Relaxed structures: Fm-3m LaMg3(111) on Fm-3m Au(111)

4 cells of LaMg3(111) on 13 of Au(111), with [01-1] along [3-41]; the film is strained by −0.8% and −0.8% in the plane and +0.7% along its normal. The learned potential PET-MAD placed the film on the substrate, for up to three pairs of terminations. DFT then relaxed up to 6 Å on each side of the interface, with the rest of the substrate held and the rest of the film rigid, and the same atoms of each slab alone.

The interface (65 Au, 12 La and 36 Mg atoms), relaxed in r2SCAN+rVV10:
113
Lattice="-2.9074 10.0714 0 -7.2684 -7.5535 0 0 0 38.4" pbc="T T F"
Au -7.267 -5.878 7.561
Au -5.813 -3.36 7.561
Au -7.267 -0.842 7.561
Au -4.359 -0.842 7.561
Au -1.452 -0.842 7.561
Au -8.721 1.676 7.561
Au -5.813 1.676 7.561
Au -2.906 1.676 7.561
Au -7.267 4.194 7.561
Au -4.359 4.194 7.561
Au -1.452 4.194 7.561
Au -5.813 6.711 7.561
Au -2.906 6.711 7.561
Au -5.814 -5.04 9.989
Au -7.268 -2.522 9.989
Au -4.361 -2.522 9.989
Au -8.722 -0.004 9.989
Au -5.814 -0.004 9.989
Au -2.907 -0.004 9.989
Au -7.268 2.514 9.989
Au -4.361 2.514 9.989
Au -1.454 2.514 9.989
Au -5.814 5.032 9.989
Au -2.907 5.032 9.989
Au -4.361 7.549 9.989
Au -2.907 10.067 9.989
Au -7.268 -4.196 12.36
Au -4.361 -4.196 12.36
Au -8.722 -1.679 12.36
Au -5.815 -1.679 12.36
Au -2.907 -1.679 12.36
Au -7.268 0.839 12.36
Au -4.361 0.839 12.36
Au -1.454 0.839 12.36
Au -8.722 3.357 12.36
Au -5.815 3.357 12.36
Au -2.907 3.357 12.36
Au -4.361 5.875 12.36
Au -2.907 8.393 12.36
Au -7.27 4.219 14.643
Au -4.377 4.191 14.646
Au -5.791 6.715 14.647
Au -7.31 -5.859 14.673
Au -1.387 -0.826 14.677
Au -2.888 1.6 14.676
Au -5.889 -3.328 14.768
Au -5.797 1.6 14.764
Au -1.473 4.241 14.839
Au -2.833 6.759 14.777
Au -4.392 -0.886 14.856
Au -8.658 1.673 14.856
Au -7.261 -0.836 14.96
Au -3.853 2.718 17.013
Au -4.815 7.867 17.049
Au -5.905 -5.641 17.058
Au -4.238 -3.597 17.059
Au -6.44 3.167 17.058
Au -3.846 5.423 17.076
Au -3.117 0.144 17.299
Au -1.227 2.567 17.271
Au -2.948 9.764 17.303
Au -8.39 -2.061 17.522
Au -5.641 -1.262 17.57
Au -7.713 0.741 17.561
Mg -6.542 -3.66 18.651
Mg -5.231 1.189 18.659
Mg -2.763 7.434 18.662
Au -5.798 5.006 19.047
Mg -1.439 0.795 19.374
La -3.359 -2.124 19.684
La -8.137 3.148 19.72
La -3.017 3.932 19.68
La -7.236 -0.87 20.363
Mg -7.496 -4.129 21.522
Mg -4.269 0.561 21.509
Mg -2.699 8.523 21.517
Mg -5.794 5.011 21.64
Mg -1.419 0.815 22.624
Mg -5.063 -2.858 22.763
Mg -6.587 2.016 22.761
Mg -2.779 5.797 22.758
Mg -5.743 -5.901 23.347
Mg -2.163 -2.168 23.352
Mg -3.621 2.934 23.359
Mg -7.238 -0.875 23.702
La -7.96 -3.804 24.778
La -4.326 -0.027 24.778
La -9.414 1.232 24.778
La -5.779 5.009 24.778
Mg -5.053 -2.963 25.881
Mg -1.419 0.814 25.881
Mg -6.506 2.073 25.881
Mg -2.872 5.849 25.881
Mg -5.776 -5.9 26.95
Mg -2.142 -2.123 26.95
Mg -7.23 -0.865 26.95
Mg -3.596 2.912 26.95
Mg -7.958 -3.8 27.918
Mg -4.324 -0.023 27.918
Mg -9.412 1.236 27.918
Mg -5.778 5.013 27.918
La -5.053 -2.961 29.156
La -1.419 0.816 29.156
La -6.507 2.074 29.156
La -2.872 5.851 29.156
Mg -5.778 -5.897 30.341
Mg -2.144 -2.121 30.341
Mg -7.232 -0.862 30.341
Mg -3.597 2.915 30.341
Mg -7.959 -3.8 30.895
Mg -4.324 -0.024 30.895
Mg -9.412 1.235 30.895
Mg -5.778 5.012 30.895

The strained slab of Fm-3m LaMg3(111) alone (12 La and 36 Mg atoms), relaxed in r2SCAN+rVV10:
48
Lattice="-2.9074 10.0714 0 -7.2684 -7.5535 0 0 0 25.6" pbc="T T F"
Mg -7.779 -3.855 6.594
La -4.182 -2.663 7.379
Mg -6.539 1.979 7.644
Mg -1.603 -0.155 7.89
Mg -3.622 6.627 7.896
La -3.468 2.976 8.287
La -5.902 -5.822 8.445
La -7.311 -1.098 8.435
Mg -4.336 -0.016 9.473
Mg -9.424 1.213 9.484
Mg -5.795 5.047 9.465
Mg -7.997 -3.853 9.713
Mg -5.171 -3.004 10.651
Mg -6.527 2.081 10.702
Mg -2.812 5.776 10.73
Mg -2.167 -2.117 10.772
Mg -1.402 0.882 10.758
Mg -3.623 2.898 11.601
Mg -5.804 -5.9 11.692
Mg -7.253 -0.883 11.67
La -7.981 -3.807 12.786
La -4.347 -0.03 12.786
La -9.435 1.228 12.786
La -5.801 5.005 12.786
Mg -5.074 -2.967 13.889
Mg -1.44 0.81 13.889
Mg -6.528 2.069 13.889
Mg -2.893 5.846 13.889
Mg -5.798 -5.904 14.957
Mg -2.163 -2.127 14.957
Mg -7.251 -0.868 14.957
Mg -3.617 2.908 14.957
Mg -7.98 -3.803 15.926
Mg -4.345 -0.026 15.926
Mg -9.433 1.232 15.926
Mg -5.799 5.009 15.926
La -5.074 -2.965 17.164
La -1.44 0.812 17.164
La -6.528 2.071 17.164
La -2.894 5.848 17.164
Mg -5.799 -5.901 18.349
Mg -2.165 -2.124 18.349
Mg -7.253 -0.865 18.349
Mg -3.619 2.911 18.349
Mg -7.98 -3.804 18.903
Mg -4.346 -0.027 18.903
Mg -9.434 1.232 18.903
Mg -5.799 5.008 18.903

The interface (65 Au, 12 La and 36 Mg atoms), relaxed in r2SCAN+rVV10:
113
Lattice="-2.9074 10.0714 0 -7.2684 -7.5535 0 0 0 38.4" pbc="T T F"
Au -7.267 -5.878 7.683
Au -5.813 -3.36 7.683
Au -7.267 -0.842 7.683
Au -4.359 -0.842 7.683
Au -1.452 -0.842 7.683
Au -8.721 1.676 7.683
Au -5.813 1.676 7.683
Au -2.906 1.676 7.683
Au -7.267 4.194 7.683
Au -4.359 4.194 7.683
Au -1.452 4.194 7.683
Au -5.813 6.711 7.683
Au -2.906 6.711 7.683
Au -5.814 -5.04 10.111
Au -7.268 -2.522 10.111
Au -4.361 -2.522 10.111
Au -8.722 -0.004 10.111
Au -5.814 -0.004 10.111
Au -2.907 -0.004 10.111
Au -7.268 2.514 10.111
Au -4.361 2.514 10.111
Au -1.454 2.514 10.111
Au -5.814 5.032 10.111
Au -2.907 5.032 10.111
Au -4.361 7.549 10.111
Au -2.907 10.067 10.111
Au -7.268 -4.196 12.482
Au -4.361 -4.196 12.482
Au -8.722 -1.679 12.482
Au -5.815 -1.679 12.482
Au -2.907 -1.679 12.482
Au -7.268 0.839 12.482
Au -4.361 0.839 12.482
Au -1.454 0.839 12.482
Au -8.722 3.357 12.482
Au -5.815 3.357 12.482
Au -2.907 3.357 12.482
Au -4.361 5.875 12.482
Au -2.907 8.393 12.482
Au -8.827 1.678 14.725
Au -7.335 -5.815 14.779
Au -7.245 -0.983 14.824
Au -4.38 -0.788 14.847
Au -5.738 1.68 14.803
Au -7.171 4.252 14.797
Au -5.821 6.715 14.837
Au -5.825 -3.421 14.915
Au -1.446 -0.841 14.873
Au -2.898 1.769 14.916
Au -4.274 4.243 14.861
Au -2.833 6.683 14.922
Au -1.441 4.199 15.567
Au -7.392 0.866 16.881
Au -8.686 3.368 16.939
Au -4.4 -2.297 17.235
Au -6.015 3.202 17.207
Au -2.838 -0.147 17.282
Au -4.657 7.487 17.259
Au -0.967 1.745 17.506
Au -4.03 4.949 17.639
Au -6.915 -1.607 17.738
Au -3.547 2.353 17.727
Au -6.171 -4.185 17.79
Au -2.136 6.85 17.76
Mg -3.117 9.336 18.408
Mg -5.259 0.429 18.526
Mg -1.548 4.2 18.504
Mg -6.534 5.499 18.57
Au -7.832 2.141 19.296
Mg -2.953 -1.652 19.758
Mg -6.434 -5.685 19.974
Mg -2.252 1.298 20.009
Mg -4.652 3.376 19.957
Mg -5.796 -2.592 20.075
Mg -7.949 -0.4 20.101
Mg -3.667 6.311 20.075
Mg -7.112 2.678 21.583
La -2.914 9.238 21.946
La -1.423 4.207 22.04
La -4.997 0.301 22.055
La -6.489 5.723 22.111
Mg -6.454 -5.457 23.194
Mg -7.968 -0.367 23.225
Mg -4.395 3.375 23.169
Mg -2.802 -1.585 23.305
Mg -5.782 -2.484 24.3
Mg -2.148 1.293 24.3
Mg -7.236 2.552 24.3
Mg -3.602 6.329 24.3
Mg -5.056 0.453 25.367
Mg -1.422 4.23 25.367
Mg -6.51 5.488 25.367
Mg -2.875 9.265 25.367
La -6.511 -5.421 26.422
La -2.876 -1.644 26.422
La -7.964 -0.385 26.422
La -4.33 3.392 26.422
Mg -5.781 -2.482 27.575
Mg -2.147 1.294 27.575
Mg -7.235 2.553 27.575
Mg -3.6 6.33 27.575
Mg -5.055 0.455 28.64
Mg -1.421 4.231 28.64
Mg -6.509 5.49 28.64
Mg -2.875 9.267 28.64
Mg -6.504 -5.42 29.571
Mg -2.87 -1.644 29.571
Mg -7.957 -0.385 29.571
Mg -4.323 3.392 29.571
La -5.779 -2.48 30.781
La -2.145 1.296 30.781
La -7.233 2.555 30.781
La -3.598 6.332 30.781

The strained slab of Fm-3m LaMg3(111) alone (12 La and 36 Mg atoms), relaxed in r2SCAN+rVV10:
48
Lattice="-2.9074 10.0714 0 -7.2684 -7.5535 0 0 0 25.6" pbc="T T F"
Mg -5.068 0.431 6.915
Mg -1.43 4.208 6.915
Mg -6.521 5.466 6.915
Mg -2.883 9.245 6.915
Mg -6.52 -5.451 8.098
Mg -2.886 -1.674 8.098
Mg -7.975 -0.415 8.098
Mg -4.34 3.361 8.098
Mg -5.79 -2.498 8.394
Mg -2.155 1.279 8.391
Mg -7.244 2.538 8.398
Mg -3.609 6.314 8.389
La -5.062 0.437 9.969
La -1.431 4.214 9.97
La -6.516 5.473 9.969
La -2.885 9.248 9.969
Mg -6.519 -5.446 11.174
Mg -2.886 -1.669 11.175
Mg -7.972 -0.409 11.174
Mg -4.34 3.367 11.175
Mg -5.792 -2.506 12.208
Mg -2.158 1.271 12.208
Mg -7.245 2.53 12.208
Mg -3.611 6.306 12.208
Mg -5.065 0.43 13.275
Mg -1.431 4.207 13.275
Mg -6.519 5.466 13.275
Mg -2.885 9.243 13.275
La -6.52 -5.443 14.331
La -2.886 -1.666 14.331
La -7.974 -0.407 14.331
La -4.339 3.369 14.331
Mg -5.79 -2.505 15.483
Mg -2.156 1.272 15.483
Mg -7.244 2.531 15.483
Mg -3.61 6.308 15.483
Mg -5.065 0.432 16.548
Mg -1.43 4.209 16.548
Mg -6.518 5.468 16.548
Mg -2.884 9.245 16.548
Mg -6.513 -5.443 17.479
Mg -2.879 -1.666 17.479
Mg -7.967 -0.407 17.479
Mg -4.333 3.37 17.479
La -5.788 -2.503 18.689
La -2.154 1.274 18.689
La -7.242 2.533 18.689
La -3.608 6.31 18.689
